Relaxed structures: P21 Te2O5(100) on P3221 SiO2(10-10)

2 cells of Te2O5(100) on 3 of SiO2(10-10), with [010] along [1-210]; the film is strained by +4.1% and +2.2% in the plane and −2.2% along its normal. The learned potential PET-MAD placed the film on the substrate, for up to three pairs of terminations. DFT then relaxed up to 6 Å on each side of the interface, with the rest of the substrate held and the rest of the film rigid, and the same atoms of each slab alone.

The interface (170 O, 45 Si and 32 Te atoms), relaxed in r2SCAN+rVV10:
247
Lattice="4.874 0 0 0 16.1483 0 0 0 56" pbc="T T F"
O 4.473 4.505 6.788
O 4.473 9.888 6.788
O 4.473 15.271 6.788
Si 4.843 3.753 8.04
Si 4.843 9.136 8.04
Si 4.843 14.519 8.04
O 4.135 2.419 8.582
O 4.135 7.802 8.582
O 4.135 13.184 8.582
O 1.075 4.196 9.135
O 1.075 9.578 9.135
O 1.075 14.961 9.135
O 2.128 1.178 9.725
O 2.128 6.56 9.725
O 2.128 11.943 9.725
Si 3.595 1.794 9.971
Si 3.595 7.177 9.971
Si 3.595 12.559 9.971
Si 1.16 5.38 10.247
Si 1.16 10.763 10.247
Si 1.16 16.146 10.247
O 4.555 0.599 10.478
O 4.555 5.982 10.478
O 4.555 11.364 10.478
O 3.562 2.972 11.074
O 3.562 8.355 11.074
O 3.562 13.738 11.074
O 1.696 4.76 11.63
O 1.696 10.143 11.63
O 1.696 15.526 11.63
Si 2.619 3.579 12.234
Si 2.619 8.961 12.234
Si 2.619 14.344 12.234
O 1.676 2.396 12.798
O 1.676 7.778 12.798
O 1.676 13.161 12.798
O 3.544 4.193 13.399
O 3.544 9.575 13.399
O 3.544 14.958 13.399
O 4.529 1.19 13.967
O 4.529 6.573 13.967
O 4.529 11.956 13.967
Si 1.132 1.794 14.193
Si 1.132 7.177 14.193
Si 1.132 12.56 14.193
Si 3.569 0 14.493
Si 3.569 5.383 14.493
Si 3.569 10.765 14.493
O 2.092 0.604 14.719
O 2.092 5.987 14.719
O 2.092 11.37 14.719
O 1.107 2.984 15.287
O 1.107 8.367 15.287
O 1.107 13.75 15.287
O 4.112 4.779 15.885
O 4.112 10.161 15.885
O 4.112 15.544 15.885
Si 0.173 3.588 16.453
Si 0.173 8.971 16.453
Si 0.173 14.354 16.453
O 4.112 2.398 17.022
O 4.112 7.781 17.022
O 4.112 13.164 17.022
O 1.107 4.193 17.62
O 1.107 9.575 17.62
O 1.107 14.958 17.62
O 2.092 1.19 18.188
O 2.092 6.573 18.188
O 2.092 11.956 18.188
Si 3.569 1.794 18.414
Si 3.569 7.177 18.414
Si 3.569 12.56 18.414
Si 1.132 0 18.714
Si 1.132 5.383 18.714
Si 1.132 10.765 18.714
O 4.529 0.604 18.94
O 4.529 5.987 18.94
O 4.529 11.37 18.94
O 3.544 2.984 19.508
O 3.544 8.367 19.508
O 3.544 13.75 19.508
O 1.675 4.779 20.106
O 1.675 10.161 20.106
O 1.675 15.544 20.106
Si 2.61 3.588 20.674
Si 2.61 8.971 20.674
Si 2.61 14.354 20.674
O 1.675 2.398 21.243
O 1.675 7.781 21.243
O 1.675 13.164 21.243
O 3.544 4.193 21.841
O 3.544 9.575 21.841
O 3.544 14.958 21.841
O 4.529 1.19 22.409
O 4.529 6.573 22.409
O 4.529 11.956 22.409
Si 1.132 1.794 22.635
Si 1.132 7.177 22.635
Si 1.132 12.56 22.635
Si 3.578 -0.001 22.936
Si 3.566 5.385 22.932
Si 3.577 10.763 22.936
O 2.098 0.605 23.164
O 2.086 5.978 23.159
O 2.102 11.376 23.156
O 1.141 8.373 23.717
O 1.11 2.978 23.75
O 1.03 13.694 23.766
O 4.108 4.785 24.328
O 4.145 10.171 24.317
O 4.166 15.582 24.325
Si 0.16 3.596 24.904
Si 0.311 9.084 24.906
Si 0.162 14.363 24.942
O 4.074 2.381 25.41
O 4.332 7.913 25.635
O 4 13.406 25.715
O 1.381 9.853 25.848
O 1.27 14.846 26.015
O 1.06 4.222 26.1
O 2.034 1.067 26.679
Si 3.561 1.611 26.725
O 2.344 6.498 26.715
Si 3.732 7.296 27.001
O 4.463 0.349 27.114
Si 1.281 10.844 27.135
O 2.258 12.127 27.124
Si 1.104 15.962 27.15
Si 1.262 5.398 27.213
O 4.662 11.392 27.206
Si 3.768 12.712 27.167
O 4.75 6.157 27.548
O 3.575 2.682 27.94
O 3.65 8.588 27.998
O 1.365 9.896 28.44
O 4.151 13.776 28.369
O 1.696 4.646 28.608
O 1.435 15.424 28.648
Te 2.007 2.73 29.127
O 1.798 7.448 29.449
Te 2.648 9.114 29.545
O 3.424 10.942 29.715
O 1.594 12.957 29.808
Te 0.338 14.396 29.902
O 3.385 3.302 30.269
O 4.149 15.985 30.322
O 4.084 8.472 30.622
Te 0.841 6.127 30.67
O 1.355 1.725 30.882
O 1.598 9.831 31.046
O 4.133 13.304 31.09
O 2.514 5.508 31.21
Te 2.762 11.992 31.185
O 1.28 15.087 31.475
Te 0.273 0.566 31.972
O 1.063 7.428 32.016
Te 3.254 3.814 32.139
O 0.046 4.675 32.134
Te 0.178 9.098 32.225
O 4.08 2.041 32.44
O 4.258 10.76 32.373
O 3.79 7.973 33.176
O 3.986 15.748 33.228
O 1.514 1.007 33.419
O 1.39 9.332 33.673
O 1.867 6.437 34.22
O 1.867 14.512 34.22
Te 2.623 0.034 34.64
Te 2.623 8.108 34.64
O 3.551 1.673 35.121
O 3.551 9.747 35.121
Te 0.735 4.995 35.208
Te 0.735 13.069 35.208
O 2.268 3.933 35.306
O 2.268 12.007 35.306
O 3.865 7.121 35.813
O 3.865 15.195 35.813
O 1.432 0.553 36.098
O 1.432 8.627 36.098
O 4.698 3.733 36.587
O 4.698 11.807 36.587
Te 3.165 2.678 36.69
Te 3.165 10.752 36.69
O 1.114 6.002 36.776
O 1.114 14.076 36.776
Te 0.189 7.639 37.265
Te 0.189 15.713 37.265
O 4.306 1.234 37.684
O 4.306 9.308 37.684
O 3.944 6.439 38.337
O 3.944 14.513 38.337
O 1.516 7.876 38.628
O 1.516 15.95 38.628
O 1.867 5.001 39.287
O 1.867 13.075 39.287
Te 2.623 6.672 39.707
Te 2.623 14.746 39.707
O 3.551 0.237 40.188
O 3.551 8.311 40.188
Te 0.735 3.558 40.275
Te 0.735 11.632 40.275
O 2.268 2.497 40.373
O 2.268 10.571 40.373
O 3.865 5.685 40.879
O 3.865 13.759 40.879
O 1.432 7.191 41.165
O 1.432 15.265 41.165
O 4.698 2.296 41.653
O 4.698 10.37 41.653
Te 3.165 1.241 41.756
O 1.114 4.565 41.843
Te 3.165 9.316 41.756
O 1.114 12.639 41.843
Te 0.189 6.203 42.332
Te 0.189 14.277 42.332
O 4.306 7.872 42.75
O 4.306 15.946 42.75
O 3.975 5.087 43.501
O 3.975 13.161 43.501
O 1.514 6.492 43.712
O 1.514 14.567 43.712
O 1.793 3.783 44.396
O 1.793 11.857 44.396
Te 2.628 5.384 44.849
Te 2.628 13.459 44.849
O 3.549 7.006 45.296
O 3.549 15.08 45.296
O 2.383 1.299 45.422
Te 0.755 2.239 45.377
O 2.383 9.373 45.422
Te 0.755 10.313 45.377
O 3.776 4.373 46.137
O 3.776 12.447 46.137
O 1.451 5.923 46.377
O 1.451 13.998 46.377
O 4.842 0.859 46.705
O 4.842 8.933 46.705
Te 3.191 8.055 46.879
Te 3.191 16.13 46.879
O 1.073 3.242 46.973
O 1.073 11.316 46.973
Te 0.197 4.959 47.477
Te 0.197 13.033 47.477
O 4.111 6.569 47.886
O 4.111 14.643 47.886
O 0.537 4.58 49.179
O 0.537 12.654 49.179

The strained slab of P21 Te2O5(100) alone (80 O and 32 Te atoms), relaxed in r2SCAN+rVV10:
112
Lattice="4.874 0 0 0 16.1483 0 0 0 34.56" pbc="T T F"
O 2.959 1.641 6.615
O 2.961 9.712 6.616
O 1.677 7.74 7.937
O 1.676 15.815 7.937
Te 2.628 1.272 8.314
Te 2.628 9.345 8.316
O 3.475 2.988 8.811
O 3.475 11.062 8.811
Te 0.815 6.221 8.903
Te 0.814 14.295 8.903
O 2.489 5.416 9.13
O 2.488 13.49 9.13
O 3.906 0.314 9.382
O 3.905 8.386 9.384
O 1.346 1.831 9.662
O 1.347 9.905 9.664
O 0.022 4.842 10.325
O 0.022 12.916 10.325
Te 3.238 3.982 10.412
Te 3.238 12.055 10.412
O 1.083 7.263 10.498
O 1.084 15.338 10.497
Te 0.186 0.819 10.918
Te 0.186 8.893 10.919
O 4.225 2.41 11.368
O 4.225 10.484 11.368
O 3.919 7.805 12.035
O 3.919 15.88 12.034
O 1.51 1.106 12.279
O 1.51 9.18 12.279
O 1.865 6.415 13.008
O 1.865 14.489 13.008
Te 2.621 0.011 13.428
Te 2.621 8.086 13.428
O 3.549 1.651 13.909
O 3.549 9.725 13.909
Te 0.733 4.972 13.996
Te 0.733 13.046 13.996
O 2.266 3.911 14.094
O 2.266 11.985 14.094
O 3.863 7.098 14.601
O 3.863 15.173 14.601
O 1.431 0.53 14.886
O 1.431 8.604 14.886
O 4.696 3.71 15.375
O 4.696 11.784 15.375
Te 3.164 2.655 15.478
Te 3.164 10.729 15.478
O 1.113 5.979 15.564
O 1.113 14.053 15.564
Te 0.187 7.616 16.053
Te 0.187 15.69 16.053
O 4.304 1.211 16.471
O 4.304 9.286 16.471
O 3.943 6.416 17.125
O 3.943 14.491 17.125
O 1.515 7.854 17.416
O 1.515 15.928 17.416
O 1.865 4.979 18.075
O 1.865 13.053 18.075
Te 2.621 6.649 18.495
Te 2.621 14.723 18.495
O 3.549 0.214 18.976
O 3.549 8.289 18.976
Te 0.733 3.536 19.063
Te 0.733 11.61 19.063
O 2.266 2.474 19.161
O 2.266 10.549 19.161
O 3.863 5.662 19.667
O 3.863 13.736 19.667
O 1.431 7.168 19.953
O 1.431 15.242 19.953
O 4.696 2.274 20.441
O 4.696 10.348 20.441
Te 3.164 1.219 20.544
Te 3.164 9.293 20.544
O 1.113 4.543 20.631
O 1.113 12.617 20.631
Te 0.187 6.18 21.12
Te 0.187 14.254 21.12
O 4.304 7.849 21.538
O 4.304 15.923 21.538
O 3.973 5.064 22.289
O 3.973 13.139 22.289
O 1.513 6.47 22.5
O 1.513 14.544 22.5
O 1.791 3.761 23.184
O 1.791 11.835 23.184
Te 2.626 5.362 23.637
Te 2.626 13.436 23.637
O 3.548 6.984 24.084
O 3.548 15.058 24.084
O 2.382 1.276 24.21
Te 0.754 2.216 24.165
O 2.382 9.35 24.21
Te 0.754 10.29 24.165
O 3.774 4.351 24.925
O 3.774 12.425 24.925
O 1.45 5.901 25.165
O 1.45 13.975 25.165
O 4.841 0.836 25.493
O 4.841 8.91 25.493
Te 3.19 8.033 25.667
Te 3.19 16.107 25.667
O 1.071 3.219 25.761
O 1.071 11.293 25.761
Te 0.196 4.936 26.265
Te 0.196 13.01 26.265
O 4.109 6.546 26.674
O 4.109 14.62 26.674
O 0.536 4.557 27.967
O 0.536 12.631 27.967

The interface (170 O, 45 Si and 32 Te atoms), relaxed in r2SCAN+rVV10:
247
Lattice="4.874 0 0 0 16.1483 0 0 0 56" pbc="T T F"
O 0.984 3.945 7.177
O 0.984 9.328 7.177
O 0.984 14.711 7.177
O 2.753 0.761 7.415
O 2.753 6.143 7.415
O 2.753 11.526 7.415
Si 1.468 5.165 7.966
Si 1.468 10.547 7.966
Si 1.468 15.93 7.966
Si 3.839 1.584 8.184
Si 3.839 6.967 8.184
Si 3.839 12.349 8.184
O 0.406 1.032 8.273
O 0.406 6.415 8.273
O 0.406 11.797 8.273
O 3.558 2.802 9.128
O 3.558 8.185 9.128
O 3.558 13.568 9.128
O 1.97 4.863 9.53
O 1.97 10.246 9.53
O 1.97 15.629 9.53
Si 2.636 3.586 10.226
Si 2.636 8.969 10.226
Si 2.636 14.352 10.226
O 1.626 2.469 10.801
O 1.626 7.852 10.801
O 1.626 13.235 10.801
O 3.572 4.16 11.412
O 3.572 9.543 11.412
O 3.572 14.926 11.412
O 4.532 1.18 11.935
O 4.532 6.563 11.935
O 4.532 11.946 11.935
Si 1.129 1.802 12.18
Si 1.129 7.185 12.18
Si 1.129 12.568 12.18
Si 3.569 0 12.481
Si 3.569 5.383 12.481
Si 3.569 10.765 12.481
O 2.092 0.604 12.707
O 2.092 5.987 12.707
O 2.092 11.37 12.707
O 1.107 2.984 13.275
O 1.107 8.367 13.275
O 1.107 13.75 13.275
O 4.112 4.779 13.873
O 4.112 10.161 13.873
O 4.112 15.544 13.873
Si 0.173 3.588 14.441
Si 0.173 8.971 14.441
Si 0.173 14.354 14.441
O 4.112 2.398 15.01
O 4.112 7.781 15.01
O 4.112 13.164 15.01
O 1.107 4.193 15.608
O 1.107 9.575 15.608
O 1.107 14.958 15.608
O 2.092 1.19 16.176
O 2.092 6.573 16.176
O 2.092 11.956 16.176
Si 3.569 1.794 16.402
Si 3.569 7.177 16.402
Si 3.569 12.56 16.402
Si 1.132 0 16.702
Si 1.132 5.383 16.702
Si 1.132 10.765 16.702
O 4.529 0.604 16.928
O 4.529 5.987 16.928
O 4.529 11.37 16.928
O 3.544 2.984 17.496
O 3.544 8.367 17.496
O 3.544 13.75 17.496
O 1.675 4.779 18.094
O 1.675 10.161 18.094
O 1.675 15.544 18.094
Si 2.61 3.588 18.662
Si 2.61 8.971 18.662
Si 2.61 14.354 18.662
O 1.675 2.398 19.231
O 1.675 7.781 19.231
O 1.675 13.164 19.231
O 3.544 4.193 19.829
O 3.544 9.575 19.829
O 3.544 14.958 19.829
O 4.529 1.19 20.397
O 4.529 6.573 20.397
O 4.529 11.956 20.397
Si 1.132 1.794 20.623
Si 1.132 7.177 20.623
Si 1.132 12.56 20.623
Si 3.569 0 20.923
Si 3.569 5.383 20.923
Si 3.569 10.765 20.923
O 2.092 0.604 21.149
O 2.092 5.987 21.149
O 2.092 11.37 21.149
O 1.107 2.984 21.717
O 1.107 8.367 21.717
O 1.107 13.75 21.717
O 4.144 4.81 22.314
O 4.12 10.159 22.315
O 4.101 15.525 22.313
Si 0.148 3.57 22.865
Si 0.137 8.934 22.881
Si 0.15 14.324 22.885
O 4.049 7.705 23.319
O 4.004 2.443 23.384
O 4.106 13.129 23.467
O 1.054 4.053 24.101
O 1.06 14.925 24.074
O 0.953 9.458 24.174
O 1.97 1.262 24.322
O 2.01 6.433 24.38
O 2.191 11.722 24.532
Si 3.432 1.804 24.743
Si 3.465 7.057 24.668
Si 3.559 12.504 24.857
Si 1.073 0.103 24.999
Si 1.07 5.329 25.082
O 4.439 0.628 25.224
Si 1.152 10.694 25.212
O 4.442 5.9 25.261
O 4.635 11.466 25.482
O 3.302 8.206 25.776
O 3.257 13.687 25.901
O 3.329 2.877 25.957
O 1.839 15.921 26.371
O 1.663 4.834 26.502
O 1.758 10.134 26.621
Si 2.333 8.657 26.996
Si 2.613 14.657 27.009
Si 2.608 3.691 27.14
O 1.114 7.625 27.2
O 1.432 13.861 27.803
O 3.841 15.25 27.893
O 1.765 2.779 28.246
O 3.641 4.302 28.284
O 3.399 8.675 28.269
Te 4.597 7.167 28.637
O 4.092 12.744 28.792
Te 0.129 14.346 29.11
O 0.949 16.103 29.43
O 0.94 8.224 29.634
O 4.084 1.981 29.672
Te 2.773 3.357 29.801
Te 3.17 11.281 29.923
O 1.673 4.996 30.116
O 4.855 10.554 30.238
O 1.355 13.528 30.35
O 3.747 6.916 30.504
O 3.818 14.991 30.544
Te 0.327 0.921 30.972
O 1.718 2.245 30.979
O 3.726 4.185 31.246
O 2.375 9.892 31.339
Te 0.725 8.992 31.399
O 3.441 12.451 31.4
Te 2.66 5.811 31.653
Te 2.547 14.112 31.782
O 1.622 7.321 32.058
O 1.753 15.767 32.061
O 1.506 4.816 32.875
O 1.446 12.996 32.897
O 3.915 6.213 33.069
O 3.881 14.371 33.143
O 4.267 3.496 33.833
O 4.267 11.571 33.833
Te 0.149 5.167 34.253
Te 0.149 13.241 34.253
O 1.077 6.806 34.734
O 1.077 14.88 34.734
Te 3.135 2.054 34.821
Te 3.135 10.128 34.821
O 4.667 0.992 34.919
O 4.667 9.066 34.919
O 1.391 4.18 35.425
O 1.391 12.254 35.425
O 3.832 5.686 35.711
O 3.832 13.76 35.711
O 2.224 0.792 36.199
O 2.224 8.866 36.199
Te 0.691 7.811 36.302
Te 0.691 15.885 36.302
O 3.514 3.061 36.389
O 3.514 11.135 36.389
Te 2.588 4.698 36.878
Te 2.588 12.772 36.878
O 1.831 6.367 37.296
O 1.831 14.441 37.296
O 1.47 3.498 37.95
O 1.47 11.572 37.95
O 3.916 4.935 38.24
O 3.916 13.009 38.24
O 4.267 2.06 38.899
O 4.267 10.134 38.899
Te 0.149 3.731 39.32
Te 0.149 11.805 39.32
O 1.077 5.37 39.801
O 1.077 13.444 39.801
Te 3.135 0.617 39.887
Te 3.135 8.691 39.887
O 4.667 7.63 39.986
O 4.667 15.704 39.986
O 1.391 2.744 40.492
O 1.391 10.818 40.492
O 3.832 4.25 40.778
O 3.832 12.324 40.778
O 2.224 7.429 41.266
O 2.224 15.504 41.266
Te 0.691 6.375 41.369
Te 0.691 14.449 41.369
O 3.514 1.624 41.455
O 3.514 9.698 41.455
Te 2.588 3.262 41.945
Te 2.588 11.336 41.945
O 1.831 4.931 42.363
O 1.831 13.005 42.363
O 1.501 2.146 43.114
O 1.501 10.22 43.114
O 3.914 3.551 43.325
O 3.914 11.626 43.325
O 4.192 0.842 44.009
O 4.192 8.916 44.009
Te 0.153 2.443 44.461
Te 0.153 10.518 44.461
O 1.075 4.065 44.909
O 1.075 12.139 44.909
O 4.783 6.432 45.034
Te 3.155 7.372 44.989
O 4.783 14.506 45.034
Te 3.155 15.446 44.989
O 1.302 1.432 45.75
O 1.302 9.506 45.75
O 3.851 2.982 45.99
O 3.851 11.057 45.99
O 2.368 5.992 46.318
O 2.368 14.066 46.318
Te 0.717 5.114 46.492
Te 0.717 13.188 46.492
O 3.473 0.301 46.585
O 3.473 8.375 46.585
Te 2.597 2.018 47.089
Te 2.597 10.092 47.089
O 1.636 3.628 47.498
O 1.636 11.702 47.498
O 2.937 1.639 48.792
O 2.937 9.713 48.792

The interface (170 O, 45 Si and 32 Te atoms), relaxed in r2SCAN+rVV10:
247
Lattice="4.874 0 0 0 16.1483 0 0 0 56" pbc="T T F"
O 4.473 4.505 6.577
O 4.473 9.888 6.577
O 4.473 15.271 6.577
Si 4.843 3.753 7.828
Si 4.843 9.136 7.828
Si 4.843 14.519 7.828
O 4.135 2.419 8.37
O 4.135 7.802 8.37
O 4.135 13.184 8.37
O 1.075 4.196 8.924
O 1.075 9.578 8.924
O 1.075 14.961 8.924
O 2.128 1.178 9.514
O 2.128 6.56 9.514
O 2.128 11.943 9.514
Si 3.595 1.794 9.76
Si 3.595 7.177 9.76
Si 3.595 12.559 9.76
Si 1.16 5.38 10.036
Si 1.16 10.763 10.036
Si 1.16 16.146 10.036
O 4.555 0.599 10.266
O 4.555 5.982 10.266
O 4.555 11.364 10.266
O 3.562 2.972 10.862
O 3.562 8.355 10.862
O 3.562 13.738 10.862
O 1.696 4.76 11.419
O 1.696 10.143 11.419
O 1.696 15.526 11.419
Si 2.619 3.579 12.022
Si 2.619 8.961 12.022
Si 2.619 14.344 12.022
O 1.676 2.396 12.587
O 1.676 7.778 12.587
O 1.676 13.161 12.587
O 3.544 4.193 13.187
O 3.544 9.575 13.187
O 3.544 14.958 13.187
O 4.529 1.19 13.755
O 4.529 6.573 13.755
O 4.529 11.956 13.755
Si 1.132 1.794 13.981
Si 1.132 7.177 13.981
Si 1.132 12.56 13.981
Si 3.569 0 14.281
Si 3.569 5.383 14.281
Si 3.569 10.765 14.281
O 2.092 0.604 14.507
O 2.092 5.987 14.507
O 2.092 11.37 14.507
O 1.107 2.984 15.076
O 1.107 8.367 15.076
O 1.107 13.75 15.076
O 4.112 4.779 15.674
O 4.112 10.161 15.674
O 4.112 15.544 15.674
Si 0.173 3.588 16.242
Si 0.173 8.971 16.242
Si 0.173 14.354 16.242
O 4.112 2.398 16.81
O 4.112 7.781 16.81
O 4.112 13.164 16.81
O 1.107 4.193 17.408
O 1.107 9.575 17.408
O 1.107 14.958 17.408
O 2.092 1.19 17.976
O 2.092 6.573 17.976
O 2.092 11.956 17.976
Si 3.569 1.794 18.202
Si 3.569 7.177 18.202
Si 3.569 12.56 18.202
Si 1.132 0 18.502
Si 1.132 5.383 18.502
Si 1.132 10.765 18.502
O 4.529 0.604 18.728
O 4.529 5.987 18.728
O 4.529 11.37 18.728
O 3.544 2.984 19.297
O 3.544 8.367 19.297
O 3.544 13.75 19.297
O 1.675 4.779 19.895
O 1.675 10.161 19.895
O 1.675 15.544 19.895
Si 2.61 3.588 20.463
Si 2.61 8.971 20.463
Si 2.61 14.354 20.463
O 1.675 2.398 21.031
O 1.675 7.781 21.031
O 1.675 13.164 21.031
O 3.544 4.193 21.629
O 3.544 9.575 21.629
O 3.544 14.958 21.629
O 4.529 1.19 22.197
O 4.529 6.573 22.197
O 4.529 11.956 22.197
Si 1.132 1.794 22.423
Si 1.132 7.177 22.423
Si 1.132 12.56 22.423
Si 3.554 0.028 22.683
Si 3.563 10.763 22.722
Si 3.613 5.344 22.768
O 2.062 0.566 22.901
O 2.141 6.01 22.963
O 2.09 11.379 22.957
O 1.08 13.79 23.448
O 1.185 2.938 23.526
O 1.015 8.301 23.644
O 4.232 4.666 24.116
O 4.03 10.12 24.116
O 4.188 15.739 24.082
Si 0.3 14.59 24.592
Si 0.476 3.66 24.771
Si 0.123 9.021 24.815
O 4.119 13.605 25.308
O 1.472 15.282 25.444
O 1.695 4.41 25.527
O 4.136 7.949 25.662
O 4.81 2.521 25.814
O 0.94 9.928 25.914
O 1.766 12.411 26.015
Si 3.182 13.061 26.486
Si 0.784 11.318 26.717
O 3.315 0.692 26.8
O 4.826 5.683 26.791
Si 2.108 15.787 26.832
Si 1.471 5.18 26.933
Si 3.941 7.023 26.994
O 4.122 11.809 26.985
Si 4.62 1.589 27.136
O 2.408 6.477 27.053
O 2.744 14.358 27.44
O 0.898 0.478 27.52
O 1.719 4.067 28.13
O 1.413 11.197 28.239
O 4.279 7.755 28.383
O 4.405 2.519 28.461
O 4.527 5.139 29.343
O 4.641 13.079 29.316
Te 0.64 3.58 29.648
Te 0.668 11.585 29.934
O 1.625 1.921 30.026
Te 3.764 6.776 30.174
O 1.386 9.867 30.284
Te 3.753 14.815 30.335
O 0.57 15.557 30.46
O 0.602 7.406 30.724
O 1.926 4.478 30.792
O 1.974 12.605 30.806
O 4.393 3.021 31.141
O 4.199 11.063 31.184
O 2.996 0.082 31.585
Te 1.344 1.022 31.696
O 2.987 8.225 31.803
O 4.015 5.67 31.901
Te 1.258 8.818 31.945
O 4.017 13.726 31.904
Te 3.136 4.094 32.305
Te 3.068 12.133 32.416
O 2.316 2.437 32.714
O 2.115 10.622 32.805
O 1.932 5.109 33.456
O 1.936 13.278 33.46
O 4.399 11.842 33.742
O 4.375 3.761 33.756
O 4.766 6.543 34.444
O 4.766 14.617 34.444
Te 0.648 4.872 34.864
Te 0.648 12.946 34.864
O 1.576 3.233 35.345
O 1.576 11.307 35.345
Te 3.634 7.986 35.432
Te 3.634 16.06 35.432
O 0.293 0.973 35.53
O 0.293 9.047 35.53
O 1.89 5.859 36.036
O 1.89 13.933 36.036
O 4.331 4.353 36.322
O 4.331 12.427 36.322
O 2.723 1.173 36.81
O 2.723 9.247 36.81
Te 1.191 2.228 36.913
Te 1.191 10.302 36.913
O 4.013 6.978 36.999
O 4.013 15.053 36.999
Te 3.088 5.341 37.489
Te 3.088 13.415 37.489
O 2.331 3.672 37.907
O 2.331 11.746 37.907
O 1.969 6.541 38.561
O 1.969 14.615 38.561
O 4.415 5.104 38.851
O 4.415 13.178 38.851
O 4.766 7.979 39.51
O 4.766 16.053 39.51
Te 0.648 6.308 39.931
Te 0.648 14.382 39.931
O 1.576 4.669 40.412
O 1.576 12.743 40.412
Te 3.634 1.348 40.498
Te 3.634 9.422 40.498
O 0.293 2.409 40.597
O 0.293 10.483 40.597
O 1.89 7.295 41.103
O 1.89 15.369 41.103
O 4.331 5.789 41.389
O 4.331 13.863 41.389
O 2.723 2.61 41.877
O 2.723 10.684 41.877
Te 1.191 3.664 41.98
Te 1.191 11.739 41.98
O 4.013 0.341 42.066
O 4.013 8.415 42.066
Te 3.088 6.777 42.556
Te 3.088 14.852 42.556
O 2.331 5.108 42.974
O 2.331 13.182 42.974
O 2.008 7.897 43.73
O 2.008 15.972 43.73
O 4.419 6.492 43.932
O 4.419 14.566 43.932
O 4.692 1.128 44.614
O 4.692 9.203 44.614
Te 0.653 7.601 45.069
Te 0.653 15.675 45.069
O 1.579 5.977 45.511
O 1.579 14.052 45.511
Te 3.663 2.675 45.584
O 0.428 3.596 45.642
Te 3.663 10.749 45.584
O 0.428 11.67 45.642
O 1.793 0.545 46.359
O 1.793 8.62 46.359
O 4.346 7.065 46.591
O 4.346 15.139 46.591
O 2.888 4.068 46.912
O 2.888 12.142 46.912
Te 1.227 4.926 47.098
Te 1.227 13.001 47.098
O 3.959 1.678 47.187
O 3.959 9.753 47.187
Te 3.095 8.03 47.688
Te 3.095 16.104 47.688
O 2.115 6.432 48.098
O 2.115 14.506 48.098
O 3.495 0.307 49.388
O 3.495 8.381 49.388

The strained slab of P21 Te2O5(100) alone (80 O and 32 Te atoms), relaxed in r2SCAN+rVV10:
112
Lattice="4.874 0 0 0 16.1483 0 0 0 34.56" pbc="T T F"
O 1.01 3.262 6.62
O 1.008 11.335 6.621
O 4.584 5.226 7.944
O 4.585 13.3 7.943
Te 0.666 3.623 8.319
Te 0.666 11.698 8.32
O 1.51 1.906 8.814
O 1.511 9.98 8.814
Te 3.718 6.744 8.909
Te 3.718 14.818 8.908
O 0.516 7.553 9.135
O 0.517 15.626 9.134
O 1.941 4.58 9.39
O 1.942 12.655 9.391
O 4.257 3.062 9.665
O 4.258 11.135 9.666
O 2.924 0.046 10.33
O 2.925 8.121 10.331
Te 1.268 0.911 10.415
Te 1.269 8.986 10.416
O 3.994 5.702 10.503
O 3.994 13.776 10.503
Te 3.098 4.071 10.924
Te 3.098 12.144 10.924
O 2.262 2.48 11.371
O 2.262 10.554 11.373
O 1.959 5.156 12.043
O 1.959 13.229 12.043
O 4.423 3.781 12.283
O 4.424 11.854 12.284
O 4.778 6.544 13.015
O 4.778 14.618 13.015
Te 0.66 4.873 13.436
Te 0.66 12.947 13.436
O 1.588 3.234 13.917
O 1.588 11.308 13.917
Te 3.646 7.987 14.003
Te 3.646 16.061 14.003
O 0.305 0.974 14.101
O 0.305 9.048 14.101
O 1.902 5.86 14.608
O 1.902 13.934 14.608
O 4.343 4.354 14.893
O 4.343 12.428 14.893
O 2.735 1.174 15.382
O 2.735 9.248 15.382
Te 1.202 2.229 15.485
Te 1.202 10.303 15.485
O 4.025 6.979 15.571
O 4.025 15.054 15.571
Te 3.1 5.342 16.061
Te 3.1 13.416 16.061
O 2.342 3.673 16.479
O 2.342 11.747 16.479
O 1.981 6.542 17.132
O 1.981 14.616 17.132
O 4.427 5.105 17.423
O 4.427 13.179 17.423
O 4.778 7.98 18.082
O 4.778 16.054 18.082
Te 0.66 6.309 18.502
Te 0.66 14.383 18.502
O 1.588 4.67 18.983
O 1.588 12.744 18.983
Te 3.646 1.349 19.07
Te 3.646 9.423 19.07
O 0.305 2.41 19.168
O 0.305 10.484 19.168
O 1.902 7.296 19.675
O 1.902 15.37 19.675
O 4.343 5.79 19.96
O 4.343 13.864 19.96
O 2.735 2.611 20.449
O 2.735 10.685 20.449
O 4.025 0.342 20.638
Te 1.202 3.666 20.552
O 4.025 8.416 20.638
Te 1.202 11.74 20.552
Te 3.1 6.778 21.127
Te 3.1 14.853 21.127
O 2.342 5.109 21.546
O 2.342 13.183 21.546
O 2.019 7.899 22.301
O 2.019 15.973 22.301
O 4.43 6.493 22.504
O 4.43 14.567 22.504
O 4.704 1.129 23.186
O 4.704 9.204 23.186
Te 0.664 7.602 23.641
Te 0.664 15.676 23.641
O 1.591 5.978 24.083
O 1.591 14.053 24.083
Te 3.675 2.676 24.156
O 0.44 3.597 24.214
Te 3.675 10.75 24.156
O 0.44 11.671 24.214
O 1.805 0.546 24.931
O 1.805 8.621 24.931
O 4.358 7.066 25.162
O 4.358 15.14 25.162
O 2.9 4.069 25.484
O 2.9 12.143 25.484
Te 1.238 4.927 25.669
Te 1.238 13.002 25.669
O 3.971 1.679 25.758
O 3.971 9.754 25.758
Te 3.106 8.031 26.26
Te 3.106 16.105 26.26
O 2.127 6.433 26.67
O 2.127 14.507 26.67
O 3.507 0.308 27.96
O 3.507 8.382 27.96
